Relaxed structures: P63mc CdSe(11-20) on P3221 SiO2(01-11)

2 cells of CdSe(11-20) on 3 of SiO2(01-11), with [1-10-1] along [10-1-1]; the film is strained by −2.5% and −2.9% in the plane and +3.1% along its normal. The learned potential PET-MAD placed the film on the substrate, for up to three pairs of terminations. DFT then relaxed up to 6 Å on each side of the interface, with the rest of the substrate held and the rest of the film rigid, and the same atoms of each slab alone.

The interface (44 Cd, 108 O, 44 Se and 54 Si atoms), relaxed in r2SCAN+rVV10:
250
Lattice="7.311 6.8404 0 -7.311 6.8404 0 0 0 57.6" pbc="T T F"
O -1.329 5.478 7.234
O 3.545 5.478 7.234
O 1.108 12.318 7.234
O -3.066 3.472 8.033
O 1.808 3.472 8.033
O -0.629 10.313 8.033
Si -2.143 4.816 8.348
Si 2.731 4.816 8.348
Si 0.294 11.656 8.348
O -0.113 1.616 8.498
O -2.55 8.456 8.498
O 2.324 8.456 8.498
Si 1.31 2.265 8.918
Si -1.127 9.106 8.918
Si 3.747 9.106 8.918
O -5.008 7.83 9.046
O -0.134 7.83 9.046
O 4.74 7.83 9.046
O -3.228 5.864 9.137
O 1.646 5.864 9.137
O -0.791 12.705 9.137
Si -3.504 7.403 9.203
Si 1.37 7.403 9.203
Si 6.244 7.403 9.203
O -1.294 4.306 9.706
O 3.58 4.306 9.706
O 1.143 11.146 9.706
O 1.1 2.708 10.479
O -1.337 9.549 10.479
O 3.537 9.549 10.479
O -0.722 0.84 11.149
O -3.159 7.68 11.149
O 1.715 7.68 11.149
Si -1.28 4.703 11.237
Si 3.594 4.703 11.237
Si 1.157 11.543 11.237
O -5.162 5.973 11.521
O -0.288 5.973 11.521
O 4.586 5.973 11.521
Si 0.173 2.236 11.671
Si -2.264 9.077 11.671
Si 2.61 9.077 11.671
O -2.695 5.136 11.872
O 2.179 5.136 11.872
O -0.258 11.976 11.872
O -0.857 3.386 12.1
Si -3.714 6.329 12.091
Si 1.16 6.329 12.091
Si 6.034 6.329 12.091
O -3.294 10.226 12.1
O 1.58 10.226 12.1
O 1.107 1.922 12.926
O -1.33 8.762 12.926
O 3.544 8.762 12.926
O -3.767 6.646 13.667
O 1.107 6.646 13.667
O 5.981 6.646 13.667
Si 1.132 2.183 14.522
Si -1.305 9.024 14.522
Si 3.569 9.024 14.522
O -0.762 5.115 14.67
O 4.112 5.115 14.67
O 1.675 11.955 14.67
O -2.782 3.445 14.842
O 2.092 3.444 14.842
O -0.345 10.285 14.842
Si -4.701 6.402 14.957
Si 0.173 6.402 14.957
Si 5.047 6.402 14.957
O -0.345 2.519 15.072
O -2.782 9.36 15.072
O 2.092 9.36 15.072
O -5.636 7.689 15.245
O -0.762 7.689 15.245
O 4.112 7.689 15.245
Si -1.305 3.78 15.393
Si 3.569 3.78 15.393
Si 1.132 10.621 15.393
O -3.767 6.158 16.248
O 1.107 6.158 16.248
O 5.981 6.158 16.248
O -1.33 4.042 16.988
O 3.544 4.042 16.988
O 1.107 10.882 16.988
Si -3.742 6.419 17.843
Si 1.132 6.419 17.843
Si 6.006 6.419 17.843
O 1.675 2.51 17.992
O -0.762 9.351 17.992
O 4.112 9.351 17.992
O -0.345 0.84 18.164
O -2.782 7.68 18.164
O 2.092 7.68 18.164
Si -2.264 3.797 18.279
Si 2.61 3.797 18.279
Si 0.173 10.638 18.279
O -5.219 6.755 18.394
O -0.345 6.755 18.394
O 4.529 6.755 18.394
O -3.199 5.085 18.566
O 1.675 5.085 18.566
O -0.762 11.925 18.566
Si 1.132 1.176 18.714
Si -1.305 8.016 18.714
Si 3.569 8.016 18.714
O -1.33 3.553 19.569
O 3.544 3.553 19.569
O 1.107 10.393 19.569
O 1.107 1.437 20.31
O -1.33 8.277 20.31
O 3.544 8.277 20.31
Si -1.309 3.812 21.165
Si 3.612 3.835 21.17
O -3.257 6.771 21.202
Si 1.134 10.649 21.174
O 1.657 6.728 21.393
O -0.319 5.034 21.531
O -5.234 5.088 21.461
O 4.584 5.095 21.472
O 6.676 6.728 21.538
Si -2.287 8.011 21.562
Si 2.612 8.016 21.608
Si 0.234 1.241 21.669
O -2.794 4.173 21.659
O -0.338 10.959 21.743
O 2.145 4.161 21.761
O -0.8 2.467 21.88
O -3.151 9.339 21.89
O 1.693 9.312 21.873
Si -3.75 5.44 21.979
Si 1.143 5.38 22.118
Si -1.277 12.215 22.145
O -1.289 7.648 22.768
O 3.548 7.742 22.888
O 1.206 1.252 22.966
O -3.7 5.754 23.551
O 1.089 5.553 23.736
O -1.391 12.351 23.742
Si -1.26 8.058 24.322
O 1.797 10.942 24.392
Si 3.59 8.071 24.468
Si 1.189 1.236 24.59
O -0.281 9.309 24.557
O 4.59 9.35 24.638
O -2.787 8.432 24.705
Si -4.607 5.384 24.851
O 3.981 4.215 24.951
O -0.312 1.55 25.147
O -0.697 4.161 25.103
Si 5.069 5.429 25.125
Si 0.204 5.509 25.087
O -5.644 6.637 25.082
O 2.134 8.418 25.063
O -0.796 6.771 25.172
O 2.13 2.4 25.251
O 4.196 6.809 25.264
Si 1.141 9.719 25.266
Si -1.361 2.75 25.451
Si -3.613 9.577 25.491
O -3.737 5.145 26.157
O 1.171 5.544 26.416
O -1.362 12.081 26.431
Cd 0.739 10.818 27.449
Cd -3.584 6.709 27.544
Se -2.716 9.179 27.574
Se -2.015 2.549 27.662
Cd 5.848 6.82 27.869
Se 0.194 5.886 27.967
Se -6.223 6.424 28.292
Cd 0.2 3.352 28.734
Cd 1.826 6.887 29.861
Se 1.486 9.504 29.896
Cd -3.185 10.369 29.916
Se 4.339 6.126 29.966
Se -2.716 6.007 30.064
Cd -3.45 3.541 30.302
Se 1.774 2.565 30.547
Cd -5.253 6.74 30.64
Se -2.02 9.535 32.222
Se -1.976 2.607 32.287
Se 0.716 6.197 32.256
Cd 5.407 6.8 32.298
Cd 0.555 10.063 32.305
Cd -1.809 6.929 32.399
Cd 0.449 3.622 32.549
Se 0.548 12.716 32.534
Se 1.763 2.63 34.578
Cd -3.047 3.42 34.578
Se -3.009 6.049 34.577
Se 4.302 6.049 34.577
Cd -5.511 6.841 34.577
Cd 1.8 6.841 34.577
Se 1.763 9.47 34.578
Cd -3.047 10.26 34.578
Se -1.893 2.63 36.811
Cd 0.608 3.42 36.811
Se 0.647 6.049 36.809
Cd -1.855 6.841 36.809
Cd 5.456 6.841 36.809
Se -1.893 9.47 36.811
Cd 0.608 10.26 36.811
Se 0.647 12.889 36.809
Se 1.763 2.63 39.043
Cd -3.047 3.42 39.043
Se -3.009 6.049 39.042
Se 4.302 6.049 39.042
Cd -5.511 6.841 39.042
Cd 1.8 6.841 39.042
Se 1.763 9.47 39.043
Cd -3.047 10.26 39.043
Se -1.893 2.63 41.275
Cd 0.608 3.42 41.275
Se 0.647 6.049 41.274
Cd -1.855 6.841 41.274
Cd 5.456 6.841 41.274
Se -1.893 9.47 41.275
Cd 0.608 10.26 41.275
Se 0.647 12.889 41.274
Se 1.763 2.63 43.508
Cd -3.047 3.42 43.508
Se -3.009 6.049 43.506
Se 4.302 6.049 43.506
Cd -5.511 6.841 43.506
Cd 1.8 6.841 43.506
Se 1.763 9.47 43.508
Cd -3.047 10.26 43.508
Cd 0.568 3.446 45.689
Cd -1.807 6.867 45.684
Cd 5.504 6.867 45.684
Cd 0.568 10.287 45.689
Se -1.934 2.654 45.77
Se 0.693 6.074 45.772
Se -1.934 9.494 45.77
Se 0.693 12.915 45.772
Se 1.706 2.647 47.921
Se -2.947 6.065 47.917
Se 4.364 6.065 47.917
Se 1.706 9.487 47.921
Cd -3.082 3.41 48.054
Cd -5.467 6.834 48.057
Cd 1.844 6.834 48.057
Cd -3.082 10.251 48.054
Cd 0.148 3.79 49.675
Cd -1.388 7.21 49.67
Cd 5.923 7.21 49.67
Cd 0.148 10.631 49.675
Se -2.08 2.732 50.37
Se -6.472 6.154 50.372
Se 0.84 6.154 50.372
Se -2.08 9.573 50.37

The strained slab of P63mc CdSe(11-20) alone (44 Cd and 44 Se atoms), relaxed in r2SCAN+rVV10:
88
Lattice="7.311 6.8404 0 -7.311 6.8404 0 0 0 35.84" pbc="T T F"
Se -2.073 2.736 6.593
Se -6.467 6.158 6.592
Se 0.845 6.158 6.59
Se -2.072 9.576 6.592
Cd 0.153 3.794 7.288
Cd -1.382 7.212 7.292
Cd 5.93 7.213 7.293
Cd 0.154 10.636 7.289
Cd -3.074 3.411 8.909
Cd -5.46 6.834 8.906
Cd 1.85 6.834 8.906
Cd -3.073 10.25 8.91
Se 1.714 2.646 9.041
Se -2.94 6.064 9.044
Se 4.37 6.063 9.045
Se 1.714 9.486 9.042
Se -1.928 2.655 11.196
Se 0.7 6.075 11.192
Se -1.928 9.495 11.196
Se 0.7 12.915 11.192
Cd 0.574 3.447 11.275
Cd -1.8 6.868 11.278
Cd 5.511 6.868 11.278
Cd 0.574 10.288 11.275
Se 1.769 2.631 13.457
Cd -3.041 3.421 13.457
Se -3.003 6.05 13.455
Se 4.308 6.05 13.455
Cd -5.504 6.843 13.455
Cd 1.807 6.843 13.455
Se 1.769 9.471 13.457
Cd -3.041 10.261 13.457
Se -1.887 2.631 15.689
Cd 0.615 3.421 15.689
Se 0.653 6.05 15.688
Cd -1.849 6.843 15.688
Cd 5.462 6.843 15.688
Se -1.887 9.471 15.689
Cd 0.615 10.261 15.689
Se 0.653 12.89 15.688
Se 1.769 2.631 17.921
Cd -3.041 3.421 17.922
Se -3.003 6.05 17.92
Se 4.308 6.05 17.92
Cd -5.504 6.843 17.92
Cd 1.807 6.843 17.92
Se 1.769 9.471 17.921
Cd -3.041 10.261 17.922
Se -1.887 2.631 20.154
Cd 0.615 3.421 20.154
Se 0.653 6.05 20.152
Cd -1.849 6.843 20.152
Cd 5.462 6.843 20.152
Se -1.887 9.471 20.154
Cd 0.615 10.261 20.154
Se 0.653 12.89 20.152
Se 1.769 2.631 22.386
Cd -3.041 3.421 22.386
Se -3.003 6.05 22.385
Se 4.308 6.05 22.385
Cd -5.504 6.843 22.385
Cd 1.807 6.843 22.385
Se 1.769 9.471 22.386
Cd -3.041 10.261 22.386
Se -1.927 2.655 24.648
Cd 0.574 3.448 24.567
Cd -1.801 6.868 24.562
Cd 5.511 6.868 24.562
Se -1.927 9.495 24.648
Cd 0.574 10.288 24.567
Se 0.699 6.075 24.651
Se 0.699 12.916 24.651
Se 1.712 2.648 26.8
Se -2.941 6.066 26.795
Se 4.37 6.066 26.795
Se 1.712 9.488 26.8
Cd -3.075 3.412 26.932
Cd -5.461 6.835 26.935
Cd 1.85 6.835 26.935
Cd -3.075 10.252 26.932
Cd -1.382 7.211 28.548
Cd 5.929 7.211 28.548
Cd 0.154 3.792 28.553
Cd 0.154 10.632 28.553
Se -2.074 2.733 29.249
Se -2.074 9.574 29.249
Se -6.465 6.155 29.25
Se 0.846 6.155 29.25
